Relaxed surfaces of Au10Cu2Pd3 (Cm)

Miller indices refer to the conventional cell with roughly a = 4.9 Å, b = 8.5 Å, c = 11.7 Å, beta = 98.0°. A slab's termination, or an adsorbate's site, needn't be the most stable one. Unless it was free, the lattice is the bulk crystal's, which may come from another functional.

A (001) slab (Au10Cu2Pd3), relaxed in RPBE with the first 3 atoms held:
15
Lattice="5.0323 0 0 2.5161 4.3409 0 0 0 23.6878" pbc="T T F"
Au 5.014 0 11.85
Pd 2.477 1.429 11.851
Pd 4.993 2.912 11.851
Au 4.171 1.432 7.084
Au 6.687 2.909 7.084
Cu 1.694 0 7.293
Pd 3.342 0 9.475
Au 0.854 1.448 9.493
Au 3.37 2.893 9.493
Cu 1.644 0 14.115
Au 4.122 1.465 14.147
Au 6.638 2.876 14.147
Au 3.254 0 16.553
Au 5.803 1.426 16.559
Au 3.287 2.915 16.559

A (001) slab with H added as an adsorbate (Au30Cu6HPd9), relaxed in RPBE with the first 27 atoms held:
46
Lattice="0 8.6818 0 -7.5484 -4.3409 0 0 0 23.6878" pbc="T T F"
Au -6.777 -2.915 5.879
Au -4.261 -1.426 5.879
Au -6.81 0 5.885
Au -1.778 0 5.885
Au -4.261 1.426 5.879
Au -6.777 2.915 5.879
Au -1.745 2.915 5.879
Au -4.294 4.341 5.885
Au -1.745 5.767 5.879
Au -5.943 -1.465 8.291
Cu -3.388 0 8.323
Au -5.943 1.465 8.291
Au -0.91 1.465 8.291
Au -3.427 2.876 8.291
Cu -5.904 4.341 8.323
Cu -0.872 4.341 8.323
Au -3.427 5.806 8.291
Au -0.91 7.217 8.291
Pd -5.071 -2.912 10.587
Pd -2.555 -1.429 10.587
Au -5.051 0 10.588
Au -0.019 0 10.588
Pd -2.555 1.429 10.587
Pd -5.071 2.912 10.587
Pd -0.039 2.912 10.587
Au -2.535 4.341 10.588
Pd -0.039 5.77 10.587
Au -6.7 -2.881 12.907
Au -4.18 1.454 12.934
Au -1.668 5.793 12.926
Au -4.19 -1.445 12.959
Pd -6.716 0.005 12.956
Pd -1.694 0.005 12.956
Au -6.694 2.914 12.961
Au -1.65 2.89 12.957
Pd -4.211 4.345 12.96
Cu -3.339 0.013 15.122
Cu -0.831 4.382 15.114
Cu -5.847 4.408 15.17
Au -5.882 1.41 15.32
Au -3.363 2.896 15.322
Au -3.358 5.755 15.338
Au -0.876 7.204 15.334
Au -5.903 -1.419 15.404
Au -0.886 1.376 15.398
H -6.692 -2.928 16.116

A (001) slab with H added as an adsorbate (Au30Cu6HPd9), relaxed in RPBE with the first 27 atoms held:
46
Lattice="0 8.6818 0 -7.5484 -4.3409 0 0 0 23.6878" pbc="T T F"
Au -6.777 -2.915 5.879
Au -4.261 -1.426 5.879
Au -6.81 0 5.885
Au -1.778 0 5.885
Au -4.261 1.426 5.879
Au -6.777 2.915 5.879
Au -1.745 2.915 5.879
Au -4.294 4.341 5.885
Au -1.745 5.767 5.879
Au -5.943 -1.465 8.291
Cu -3.388 0 8.323
Au -5.943 1.465 8.291
Au -0.91 1.465 8.291
Au -3.427 2.876 8.291
Cu -5.904 4.341 8.323
Cu -0.872 4.341 8.323
Au -3.427 5.806 8.291
Au -0.91 7.217 8.291
Pd -5.071 -2.912 10.587
Pd -2.555 -1.429 10.587
Au -5.051 0 10.588
Au -0.019 0 10.588
Pd -2.555 1.429 10.587
Pd -5.071 2.912 10.587
Pd -0.039 2.912 10.587
Au -2.535 4.341 10.588
Pd -0.039 5.77 10.587
Au -6.705 -2.903 12.932
Au -4.177 -1.448 12.945
Pd -6.72 -0.008 12.939
Au -4.191 1.443 12.95
Au -6.702 2.884 12.941
Pd -4.208 4.33 12.946
Au -1.665 5.784 12.931
Pd -1.687 -0.016 12.967
Au -1.66 2.901 12.96
Cu -3.341 0.02 15.127
Cu -5.846 4.351 15.107
Cu -0.817 4.361 15.169
Au -5.906 -1.467 15.316
Au -0.87 1.417 15.328
Au -3.391 2.896 15.335
Au -3.402 5.746 15.322
Au -5.842 1.401 15.389
Au -0.916 7.271 15.398
H -0.055 5.792 16.068

A (001) slab with H added as an adsorbate (Au30Cu6HPd9), relaxed in RPBE with the first 27 atoms held:
46
Lattice="0 8.6818 0 -7.5484 -4.3409 0 0 0 23.6878" pbc="T T F"
Au -6.777 -2.915 5.879
Au -4.261 -1.426 5.879
Au -6.81 0 5.885
Au -1.778 0 5.885
Au -4.261 1.426 5.879
Au -6.777 2.915 5.879
Au -1.745 2.915 5.879
Au -4.294 4.341 5.885
Au -1.745 5.767 5.879
Au -5.943 -1.465 8.291
Cu -3.388 0 8.323
Au -5.943 1.465 8.291
Au -0.91 1.465 8.291
Au -3.427 2.876 8.291
Cu -5.904 4.341 8.323
Cu -0.872 4.341 8.323
Au -3.427 5.806 8.291
Au -0.91 7.217 8.291
Pd -5.071 -2.912 10.587
Pd -2.555 -1.429 10.587
Au -5.051 0 10.588
Au -0.019 0 10.588
Pd -2.555 1.429 10.587
Pd -5.071 2.912 10.587
Pd -0.039 2.912 10.587
Au -2.535 4.341 10.588
Pd -0.039 5.77 10.587
Au -6.706 -2.901 12.937
Au -4.182 -1.452 12.942
Pd -6.728 0.001 12.946
Au -4.186 1.446 12.932
Au -1.669 2.887 12.936
Pd -4.212 4.334 12.944
Au -1.669 5.789 12.946
Pd -1.682 -0.035 12.974
Au -6.719 2.888 12.953
Cu -3.366 0.017 15.113
Cu -5.845 4.342 15.112
Cu -0.822 4.313 15.124
Au -5.915 -1.441 15.328
Au -5.872 1.404 15.334
Au -0.874 1.428 15.32
Au -3.381 2.896 15.333
Au -3.43 5.741 15.332
Au -0.893 7.203 15.41
H -0.802 6.904 16.979

A (001) slab with O added as an adsorbate (Au30Cu6OPd9), relaxed in RPBE with the first 27 atoms held:
46
Lattice="0 8.6818 0 -7.5484 -4.3409 0 0 0 23.6878" pbc="T T F"
Au -6.777 -2.915 5.879
Au -4.261 -1.426 5.879
Au -6.81 0 5.885
Au -1.778 0 5.885
Au -4.261 1.426 5.879
Au -6.777 2.915 5.879
Au -1.745 2.915 5.879
Au -4.294 4.341 5.885
Au -1.745 5.767 5.879
Au -5.943 -1.465 8.291
Cu -3.388 0 8.323
Au -5.943 1.465 8.291
Au -0.91 1.465 8.291
Au -3.427 2.876 8.291
Cu -5.904 4.341 8.323
Cu -0.872 4.341 8.323
Au -3.427 5.806 8.291
Au -0.91 7.217 8.291
Pd -5.071 -2.912 10.587
Pd -2.555 -1.429 10.587
Au -5.051 0 10.588
Au -0.019 0 10.588
Pd -2.555 1.429 10.587
Pd -5.071 2.912 10.587
Pd -0.039 2.912 10.587
Au -2.535 4.341 10.588
Pd -0.039 5.77 10.587
Pd -1.689 -0.015 12.938
Au -4.188 1.436 12.919
Au -1.651 2.9 12.938
Au -1.676 5.788 12.946
Au -6.691 -2.898 12.961
Au -4.189 -1.462 12.972
Pd -6.711 -0.014 12.965
Au -6.687 2.906 12.952
Pd -4.205 4.335 12.968
Cu -3.322 0.021 15.099
Cu -0.793 4.388 15.13
Cu -5.918 4.219 15.247
Au -5.894 1.427 15.333
Au -0.918 1.402 15.317
Au -3.362 2.827 15.307
Au -0.849 7.245 15.338
Au -5.999 -1.34 15.431
Au -3.197 5.72 15.411
O -5.142 5.566 16.34

A (001) slab with O added as an adsorbate (Au30Cu6OPd9), relaxed in RPBE with the first 27 atoms held:
46
Lattice="0 8.6818 0 -7.5484 -4.3409 0 0 0 23.6878" pbc="T T F"
Au -6.777 -2.915 5.879
Au -4.261 -1.426 5.879
Au -6.81 0 5.885
Au -1.778 0 5.885
Au -4.261 1.426 5.879
Au -6.777 2.915 5.879
Au -1.745 2.915 5.879
Au -4.294 4.341 5.885
Au -1.745 5.767 5.879
Au -5.943 -1.465 8.291
Cu -3.388 0 8.323
Au -5.943 1.465 8.291
Au -0.91 1.465 8.291
Au -3.427 2.876 8.291
Cu -5.904 4.341 8.323
Cu -0.872 4.341 8.323
Au -3.427 5.806 8.291
Au -0.91 7.217 8.291
Pd -5.071 -2.912 10.587
Pd -2.555 -1.429 10.587
Au -5.051 0 10.588
Au -0.019 0 10.588
Pd -2.555 1.429 10.587
Pd -5.071 2.912 10.587
Pd -0.039 2.912 10.587
Au -2.535 4.341 10.588
Pd -0.039 5.77 10.587
Pd -6.721 0 12.943
Pd -4.206 4.341 12.921
Au -6.709 -2.896 12.953
Au -4.165 -1.435 12.953
Pd -1.677 0 12.966
Au -4.165 1.435 12.953
Au -6.709 2.896 12.953
Au -1.661 2.882 12.956
Au -1.661 5.799 12.956
Cu -5.819 4.341 15.113
Cu -0.781 4.341 15.127
Au -5.893 -1.422 15.32
Cu -3.481 0 15.283
Au -5.893 1.422 15.32
Au -3.422 2.946 15.324
Au -3.422 5.735 15.324
Au -0.78 1.58 15.469
Au -0.78 7.102 15.469
O -1.943 0 16.391
